Relaxed surfaces of Nb5N6 (C2/m)

Miller indices refer to the conventional cell with roughly a = 5.3 Å, b = 9.2 Å, c = 5.3 Å, beta = 109.5°. A slab's termination, or an adsorbate's site, needn't be the most stable one. Unless it was free, the lattice is the bulk crystal's, which may come from another functional.

A (131) slab (30 N and 25 Nb atoms), relaxed in r2SCAN:
55
Lattice="6.9041 0 0 2.6924 8.1487 0 0 0 23.7511" pbc="T T F"
N 6.516 2.353 7.313
N 3.695 0.988 7.411
N 2.41 3.734 7.445
N 5.217 5.091 7.364
N 8.023 6.404 7.524
N 3.621 7.849 7.5
Nb 7.097 4.444 7.623
Nb 3.278 5.798 7.615
Nb 5.708 0.423 7.657
Nb 1.79 1.609 7.691
Nb 4.488 3.01 7.718
Nb 3.88 0.973 9.61
N 7.154 4.308 9.59
Nb 5.103 5.12 9.611
Nb 7.878 6.414 9.648
N 5.934 0.362 9.706
N 1.788 1.683 9.727
N 4.432 3.058 9.734
N 3.033 5.771 9.734
Nb 3.739 7.739 9.657
Nb 2.336 3.825 9.753
N 5.811 7.135 9.814
Nb 7.331 4.393 11.701
N 3.808 0.998 11.847
Nb 4.402 3.069 11.841
Nb 5.929 0.332 11.91
Nb 1.714 1.701 11.876
N 6.523 2.403 11.904
N 2.437 3.796 11.897
N 5.247 5.073 11.866
N 7.776 6.477 11.885
N 3.682 7.754 11.854
Nb 5.693 7.157 12.05
N 7.213 4.415 13.937
N 5.899 0.344 14.017
N 1.639 1.718 14.024
N 4.397 3.04 14.045
N 3.087 5.779 14.017
Nb 3.784 7.725 13.999
Nb 6.451 2.428 14.141
Nb 2.38 3.811 14.094
Nb 5.146 5.136 14.103
Nb 7.92 6.43 14.14
N 5.87 7.242 14.162
Nb 5.843 0.392 16.033
Nb 1.637 1.793 16.06
Nb 4.624 2.978 16.094
Nb 2.841 5.752 16.136
Nb 5.926 7.106 16.128
N 5.001 5.146 16.227
N 6.636 2.413 16.34
N 2.498 3.701 16.251
N 3.71 7.816 16.306
N 3.815 1.048 16.438
N 7.806 6.459 16.387

A (10-1) slab (30 N and 25 Nb atoms), relaxed in r2SCAN:
55
Lattice="6.1832 0 0 0 9.2672 0 0 0 23.5746" pbc="T T F"
N 4.671 0 7.186
N 1.499 0 7.262
N 4.56 2.979 7.428
N 4.56 6.288 7.428
N 1.621 2.949 7.522
N 1.621 6.319 7.522
Nb 3.092 1.406 7.647
Nb 6.126 1.544 7.628
Nb 3.147 4.634 7.6
Nb 6.126 7.724 7.628
Nb 3.092 7.861 7.647
Nb 4.659 0 9.524
N 0.034 4.634 9.547
N 3.117 1.573 9.625
N 6.157 1.586 9.649
Nb 1.56 3.169 9.64
Nb 4.621 3.251 9.598
Nb 4.621 6.016 9.598
Nb 1.56 6.098 9.64
N 3.117 7.694 9.625
N 6.157 7.682 9.649
N 3.04 4.634 9.771
N 1.603 0 11.82
N 4.542 0 11.755
Nb 6.164 1.409 11.787
Nb 3.073 1.597 11.787
N 1.464 3.039 11.81
N 4.681 3.039 11.765
Nb 6.164 4.634 11.787
N 1.464 6.229 11.81
N 4.681 6.229 11.765
Nb 3.073 7.67 11.787
Nb 6.164 7.858 11.787
N 3.105 4.634 13.803
N 3.028 1.573 13.95
N 6.171 1.586 13.926
Nb 4.586 3.169 13.935
Nb 4.586 6.098 13.935
N 3.028 7.694 13.95
N 6.171 7.682 13.926
Nb 1.524 3.251 13.977
N 6.111 4.634 14.028
Nb 1.524 6.016 13.977
Nb 1.486 0 14.05
Nb 3.053 1.406 15.928
Nb 0.019 1.544 15.946
Nb 0.019 7.724 15.946
Nb 3.053 7.861 15.928
Nb 2.998 4.634 15.975
N 4.525 2.949 16.053
N 1.585 2.979 16.147
N 1.585 6.288 16.147
N 4.525 6.319 16.053
N 4.646 0 16.313
N 1.474 0 16.389

A (11-1) slab (36 N and 30 Nb atoms), relaxed in r2SCAN:
66
Lattice="6.1832 0 0 -3.0726 10.2124 0 0 0 26.4614" pbc="T T F"
Nb 1.559 9.813 7.465
N -0.02 0.721 7.906
N 3.089 0.696 7.87
N -1.537 5.727 8.204
N 1.545 5.754 8.281
Nb 1.57 1.715 8.765
Nb -0.048 6.866 8.845
Nb 4.604 1.917 8.94
Nb 3.151 6.928 8.853
N 1.545 8.486 8.922
N -1.509 8.392 9.025
N 3.046 3.23 9.218
N 0.027 3.271 9.315
Nb 4.559 4.524 9.904
Nb 1.67 4.578 9.87
Nb -0.124 9.747 9.869
Nb 3.236 9.722 9.852
N 4.654 0.941 10.623
N -0.061 6.029 10.615
N 3.122 6.073 10.634
N 1.502 1.045 10.691
Nb -1.559 7.604 11.209
Nb -0.027 2.429 11.425
N 3.123 8.965 11.931
N 1.477 3.835 11.96
N 4.637 3.888 11.952
N -0.076 8.997 11.958
Nb 4.633 0.122 12.569
Nb 1.475 0.246 12.574
Nb 2.979 5.221 12.623
Nb 0.022 5.346 12.63
N 1.572 6.721 13.057
N -1.613 6.623 13.211
N 3.111 1.484 13.25
N -0.074 1.386 13.405
Nb 1.476 2.761 13.831
Nb 4.703 2.886 13.838
Nb 0.023 7.861 13.888
Nb 3.048 7.984 13.893
N 3.045 4.219 14.509
N 0.022 4.272 14.501
N -1.498 9.323 14.504
N 1.486 9.354 14.53
Nb 1.525 5.678 15.036
Nb 3.057 0.503 15.252
N 4.56 2.034 15.827
N 1.559 2.078 15.846
N -0.004 7.062 15.771
N 3.027 7.166 15.839
Nb -0.172 3.529 16.591
Nb 3.122 3.583 16.557
Nb -1.451 8.572 16.592
Nb 1.373 8.597 16.61
N 1.471 4.836 17.146
N 4.635 4.877 17.244
N -0.065 9.927 17.437
Nb 3.077 6.19 17.521
N 3.063 9.833 17.539
Nb 1.546 1.241 17.617
Nb 4.531 1.179 17.608
Nb -0.071 6.392 17.697
N -0.047 2.353 18.18
N 3.035 2.38 18.257
N -1.591 7.411 18.591
N 1.518 7.385 18.556
Nb 3.05 8.506 18.997

A (001) slab (18 N and 15 Nb atoms), relaxed in r2SCAN:
33
Lattice="5.2776 0 0 -2.6388 4.6336 0 0 0 29.8617" pbc="T T F"
Nb 2.687 3.078 7.766
N 0.939 3.124 8.646
N -1.731 4.623 8.578
N 3.595 1.572 8.652
Nb 4.39 0.169 9.836
Nb 1.72 1.409 9.835
Nb -0.686 3.159 9.864
N 2.662 3.023 11.058
N 2.697 0.008 11.225
N 0.047 1.59 11.193
Nb 3.52 1.544 12.343
Nb 1.019 3.08 12.496
N 1.895 4.619 13.571
N -0.79 3.043 13.694
N 1.899 1.57 13.759
Nb 2.761 0 14.931
Nb 0.077 1.397 14.886
Nb 2.806 3.237 14.976
N 0.984 3.064 16.103
N 3.673 1.591 16.167
N 0.988 0.015 16.291
Nb 1.864 1.554 17.366
Nb -0.637 3.09 17.519
N 0.186 4.625 18.636
N 2.836 3.044 18.669
N 0.221 1.61 18.803
Nb 3.569 1.474 19.998
Nb 1.163 3.225 20.027
Nb -1.507 4.464 20.026
N 1.944 1.51 21.216
N -0.712 3.062 21.21
N 4.614 0.01 21.284
Nb 0.196 1.556 22.096

A (11-1) slab (18 N and 15 Nb atoms), relaxed in r2SCAN with the first 11 atoms held:
33
Lattice="5.3323 0 0 1.7814 5.921 0 0 0 25.806" pbc="T T F"
Nb 3.027 0.674 11.284
N 2.98 5.585 11.939
N 2.074 2.52 11.973
Nb 6.545 4.448 12.592
Nb 5.533 1.524 12.65
N 4.753 3.438 13.134
N 3.912 0.332 13.327
Nb 3.132 2.246 13.811
Nb 3.902 5.243 13.87
N 1.259 1.25 14.488
N 2.135 4.107 14.522
Nb 1.838 4.294 7.555
N 4.726 0.184 7.937
N 5.653 3.13 7.963
Nb 4.182 1.985 8.726
Nb 4.81 5.007 8.869
N 2.22 1.015 9.177
N 3.055 3.851 9.189
Nb 1.329 2.769 9.924
Nb 2.295 5.811 9.866
N 4.83 1.719 10.65
N 5.744 4.713 10.607
Nb 5.667 3.073 15.135
N 3.783 2.092 15.834
N 4.728 4.965 15.817
Nb 1.876 0.894 16.584
Nb 2.827 4.045 16.621
N 1.177 2.814 17.222
N 1.988 5.845 17.258
Nb 4.591 1.783 17.581
Nb 5.572 4.768 17.57
N 3.032 0.653 18.205
N 3.97 3.599 18.205

A (021) slab (24 N and 20 Nb atoms), relaxed in r2SCAN:
44
Lattice="5.2776 0 0 0.961 6.8369 0 0 0 27.8306" pbc="T T F"
N 4.173 0.962 7.513
N 3.52 4.062 7.909
Nb 4.275 6.056 7.962
Nb 2.866 2.214 8.354
N 1.696 0.058 8.465
N 0.988 2.933 8.965
Nb 1.843 4.923 9.02
Nb 5.353 0.929 9.401
N 5.241 5.995 9.723
Nb 4.619 3.968 9.875
N 3.614 2.047 10.206
N 2.71 4.756 10.809
Nb 1.707 2.793 11.148
N 1.055 0.79 11.274
Nb 0.955 5.834 11.609
N 5.345 3.852 11.986
Nb 4.515 1.836 12.141
N 4.532 6.712 12.596
Nb 3.591 4.684 12.758
N 2.712 2.793 13.073
Nb 1.771 0.931 13.236
N 1.911 5.742 13.622
N 5.289 1.651 14.209
Nb 5.429 6.463 14.594
N 4.487 4.6 14.758
Nb 3.608 2.709 15.073
N 2.668 0.682 15.234
Nb 2.685 5.557 15.689
N 1.855 3.541 15.845
Nb 0.967 1.559 16.221
N 6.145 6.604 16.557
Nb 5.493 4.6 16.683
N 4.49 2.637 17.022
N 3.586 5.347 17.624
Nb 2.58 3.425 17.955
N 1.959 1.398 18.107
Nb 1.846 6.465 18.43
Nb 5.356 2.47 18.81
N 0.934 4.46 18.866
N 4.542 0.498 19.366
Nb 4.334 5.179 19.476
Nb 2.924 1.337 19.869
N 3.68 3.331 19.922
N 3.027 6.431 20.318
